Relaxed structures from a DFT study of these cases:
- the reaction Al* + F* + HBr(g) → AlBr* + HF(g) at a top Al atom (originally bonded to 5 F) on amorphous AlF3
- the reaction AlBr* + 2 F* → Al vacancy + AlF2Br(g) at a top Al atom (originally bonded to 5 F) on amorphous AlF3
- the reaction Al* + 3 F* → Al vacancy + AlF3(g) at a top Al atom (originally bonded to 5 F) on amorphous AlF3
- the reaction Al* + 3 F* + HBr(g) → Al vacancy + AlF2Br(g) + HF(g) at a top Al atom (originally bonded to 5 F) on amorphous AlF3
- gaseous AlF2Br
- the reaction Al* + F* + SiBr4(g) → AlBr* + SiFBr3(g) at a top Al atom (originally bonded to 5 F) on amorphous AlF3
- the reaction Al* + 3 F* + SiBr4(g) → Al vacancy + AlF2Br(g) + SiFBr3(g) at a top Al atom (originally bonded to 5 F) on amorphous AlF3
- a top Al atom (originally bonded to 5 F) carrying 1 Br (the surface has 1 F fewer) on amorphous AlF3

They can include metastable forms and reference structures, such as a clean host or a free molecule. Learned potentials proposed many of the starting structures, and made any amorphous part.

A slab (26 Al, 1 Br and 77 F atoms), relaxed in r2SCAN+rVV10 with the first 46 atoms held:
104
Lattice="11.8 0 0 0 11.8 0 0 0 30" pbc="T T F"
F 4.232 4.825 6
F 7.532 1.779 6.13
F 10.342 5.325 6.443
F 2.016 9.974 6.829
F 7.903 9.888 6.899
Al 4.697 4.267 7.444
F 6.122 3.341 7.53
Al 11.364 5.458 7.707
F 3.71 11.646 7.723
Al 7.35 1.844 7.753
F 1.009 4.67 7.779
F 11.747 7.155 7.963
F 8.115 0.281 8.149
F 3.412 3.431 8.271
Al 2.283 10.611 8.316
F 5.844 1.202 8.478
F 8.47 3.032 8.482
Al 7.776 10.323 8.475
F 5.192 5.487 8.572
F 8.336 5.902 8.649
F 10.634 9.55 8.709
F 6.002 10.549 8.81
F 1.229 0.101 8.916
F 10.462 4.67 9.047
F 7.917 8.578 9.028
F 1.334 9.37 9.172
Al 4.735 11.797 9.189
F 10.519 0.716 9.45
Al 11.653 8.364 9.37
F 3.644 1.397 9.634
Al 8.75 4.389 9.651
F 3.485 10.546 9.693
F 10.215 7.314 9.765
F 1.349 2.265 10.023
F 6.98 4.283 10.031
F 1.316 7.132 9.981
Al 8.42 7.184 9.966
Al 3.026 3.008 10.056
Al 0.193 0.911 10.197
F 8.186 10.702 10.195
F 4.612 3.821 10.345
F 2.213 4.594 10.252
F 6.625 6.798 10.317
F 7.722 1.379 10.414
Al 5.566 5.362 10.387
F 4.015 6.357 10.532
F 5.321 0.179 10.879
F 8.839 5.691 10.893
F 9.295 3.354 11.011
Al 2.308 6.219 11.119
F 11.459 8.99 11.113
F 0.518 11.39 11.334
Al 8.423 0.207 11.39
F 8.628 8.208 11.447
F 11.197 1.864 11.515
F 3.237 2.469 11.796
F 0.753 5.856 11.903
F 9.885 11.082 11.89
F 5.312 9.757 12.054
F 5.818 5.045 12.156
F 2.484 7.556 12.306
F 3.095 5.129 12.428
Al 11.395 10.171 12.444
F 7.105 11.571 12.494
F 3.435 11.677 12.547
F 8.933 1.438 12.61
Al 10.046 2.81 12.579
F 11.13 4.183 12.57
F 5.276 7.345 12.641
Al 5.284 11.474 12.601
F 10.222 6.651 12.776
F 7.617 6.548 12.891
F 1.349 1.746 13.049
F 1.11 9.479 13.078
Al 8.871 7.828 13.187
Al 3.151 1.524 13.323
F 4.976 1.291 13.426
Al 11.634 5.69 13.394
F 10.156 9.113 13.372
F 7.423 8.917 13.541
Al 6.071 6.058 13.644
Al 5.525 8.846 13.62
F 8.976 3.862 13.687
F 11.602 11.408 13.798
F 10.918 2.113 14.01
F 0.526 7.184 14.011
Al 2.064 8.201 14.024
F 3.767 8.868 13.965
Al 2.993 4.911 14.122
F 1.243 4.709 14.18
F 5.516 10.584 14.194
F 3.225 3.145 14.252
F 4.72 5.141 14.412
Al 0.517 1.06 14.493
F 2.392 0.709 14.731
F 7.123 5.116 14.727
F 2.812 6.566 14.67
F 10.685 5.265 14.828
F 8.907 6.959 14.824
F 5.895 7.494 14.816
Al 8.902 5.107 15.04
F 1.75 8.876 15.509
F 0.285 1.238 16.103
Br 8.86 4.315 17.133

A slab (26 Al, 1 Br and 77 F atoms), relaxed in r2SCAN+rVV10 with the first 46 atoms held:
104
Lattice="11.8 0 0 0 11.8 0 0 0 30" pbc="T T F"
F 4.232 4.825 6
F 7.532 1.779 6.13
F 10.342 5.325 6.443
F 2.016 9.974 6.829
F 7.903 9.888 6.899
Al 4.697 4.267 7.444
F 6.122 3.341 7.53
Al 11.364 5.458 7.707
F 3.71 11.646 7.723
Al 7.35 1.844 7.753
F 1.009 4.67 7.779
F 11.747 7.155 7.963
F 8.115 0.281 8.149
F 3.412 3.431 8.271
Al 2.283 10.611 8.316
F 5.844 1.202 8.478
F 8.47 3.032 8.482
Al 7.776 10.323 8.475
F 5.192 5.487 8.572
F 8.336 5.902 8.649
F 10.634 9.55 8.709
F 6.002 10.549 8.81
F 1.229 0.101 8.916
F 10.462 4.67 9.047
F 7.917 8.578 9.028
F 1.334 9.37 9.172
Al 4.735 11.797 9.189
F 10.519 0.716 9.45
Al 11.653 8.364 9.37
F 3.644 1.397 9.634
Al 8.75 4.389 9.651
F 3.485 10.546 9.693
F 10.215 7.314 9.765
F 1.349 2.265 10.023
F 6.98 4.283 10.031
F 1.316 7.132 9.981
Al 8.42 7.184 9.966
Al 3.026 3.008 10.056
Al 0.193 0.911 10.197
F 8.186 10.702 10.195
F 4.612 3.821 10.345
F 2.213 4.594 10.252
F 6.625 6.798 10.317
F 7.722 1.379 10.414
Al 5.566 5.362 10.387
F 4.015 6.357 10.532
F 5.322 0.185 10.874
F 8.835 5.691 10.904
F 9.293 3.334 10.988
Al 2.296 6.215 11.125
F 11.474 8.997 11.104
F 0.555 11.397 11.329
Al 8.42 0.202 11.385
F 11.207 1.858 11.514
F 8.621 8.199 11.454
F 3.24 2.479 11.795
F 9.918 11.11 11.837
F 0.731 5.868 11.919
F 5.258 9.762 12.041
F 5.866 5.061 12.163
F 2.47 7.544 12.32
F 3.089 5.125 12.427
Al 11.42 10.198 12.421
F 11.086 4.196 12.533
F 7.096 11.562 12.485
F 3.421 11.695 12.533
F 8.94 1.411 12.605
Al 10.041 2.79 12.555
F 5.315 7.337 12.632
Al 5.271 11.475 12.593
F 10.184 6.676 12.877
F 7.688 6.564 13.04
F 1.353 1.78 13.053
F 1.101 9.465 13.088
Al 8.87 7.927 13.209
Al 3.152 1.533 13.321
F 10.164 9.195 13.325
F 4.974 1.293 13.421
Al 11.6 5.668 13.415
F 7.367 8.977 13.467
F 8.916 3.767 13.636
Al 5.497 8.847 13.603
Al 6.093 6.053 13.676
F 11.62 11.432 13.779
F 10.918 2.126 13.999
F 0.507 7.152 14.05
Al 2.042 8.183 14.039
F 3.746 8.846 13.964
Al 2.983 4.907 14.121
F 1.231 4.688 14.168
F 5.479 10.587 14.183
F 3.232 3.147 14.259
F 4.713 5.151 14.402
Al 0.522 1.082 14.489
F 2.39 0.712 14.723
F 2.793 6.55 14.688
F 7.104 5.029 14.752
F 10.645 5.097 14.811
F 5.871 7.503 14.816
Al 8.873 4.852 15.088
F 1.737 8.865 15.522
Br 8.972 7.32 15.618
F 0.293 1.271 16.098
F 8.85 3.982 16.472

A slab (25 Al and 75 F atoms), relaxed in r2SCAN+rVV10 with the first 46 atoms held:
100
Lattice="11.8 0 0 0 11.8 0 0 0 30" pbc="T T F"
F 4.232 4.825 6
F 7.532 1.779 6.13
F 10.342 5.325 6.443
F 2.016 9.974 6.829
F 7.903 9.888 6.899
Al 4.697 4.267 7.444
F 6.122 3.341 7.53
Al 11.364 5.458 7.707
F 3.71 11.646 7.723
Al 7.35 1.844 7.753
F 1.009 4.67 7.779
F 11.747 7.155 7.963
F 8.115 0.281 8.149
F 3.412 3.431 8.271
Al 2.283 10.611 8.316
F 5.844 1.202 8.478
F 8.47 3.032 8.482
Al 7.776 10.323 8.475
F 5.192 5.487 8.572
F 8.336 5.902 8.649
F 10.634 9.55 8.709
F 6.002 10.549 8.81
F 1.229 0.101 8.916
F 10.462 4.67 9.047
F 7.917 8.578 9.028
F 1.334 9.37 9.172
Al 4.735 11.797 9.189
F 10.519 0.716 9.45
Al 11.653 8.364 9.37
F 3.644 1.397 9.634
Al 8.75 4.389 9.651
F 3.485 10.546 9.693
F 10.215 7.314 9.765
F 1.349 2.265 10.023
F 6.98 4.283 10.031
F 1.316 7.132 9.981
Al 8.42 7.184 9.966
Al 3.026 3.008 10.056
Al 0.193 0.911 10.197
F 8.186 10.702 10.195
F 4.612 3.821 10.345
F 2.213 4.594 10.252
F 6.625 6.798 10.317
F 7.722 1.379 10.414
Al 5.566 5.362 10.387
F 4.015 6.357 10.532
F 5.348 0.274 10.851
F 8.836 5.672 10.911
F 9.36 3.357 11.013
F 11.44 9.031 11.076
Al 2.272 6.175 11.167
F 0.519 11.431 11.338
Al 8.377 0.207 11.4
F 11.295 1.961 11.472
F 8.537 8.039 11.566
F 3.186 2.501 11.763
F 0.535 5.711 11.781
F 9.905 11.247 11.852
F 5.222 9.915 11.978
F 5.797 5.158 12.148
F 2.342 7.579 12.23
Al 11.378 10.21 12.417
Al 10.145 2.703 12.501
F 5.235 7.523 12.482
F 7.081 11.63 12.514
F 3.402 11.793 12.506
F 8.867 1.544 12.619
F 2.91 5.189 12.608
Al 5.234 11.601 12.573
F 1.104 9.547 12.994
F 1.307 1.759 13.065
F 10.537 4.305 13.056
F 10.045 6.648 13.112
F 10.111 9.238 13.219
Al 3.122 1.617 13.325
Al 11.559 5.802 13.319
F 4.965 1.398 13.386
Al 8.757 7.964 13.4
F 7.223 9.016 13.381
F 7.532 6.433 13.461
Al 5.403 9.011 13.538
Al 5.817 6.278 13.563
F 3.645 9.04 13.791
F 11.592 11.42 13.793
F 0.439 7.281 13.908
F 10.888 2.066 13.969
Al 2.011 8.283 13.973
F 3.168 3.178 14.145
F 0.948 4.84 14.189
F 5.415 10.714 14.156
F 4.78 5.21 14.413
Al 0.553 1.023 14.527
Al 2.866 4.962 14.482
F 2.795 6.754 14.545
F 2.384 0.725 14.728
F 5.634 7.658 14.741
F 8.891 7.922 15.054
F 1.658 9.003 15.426
F 0.21 1.231 16.107
F 2.755 4.699 16.107
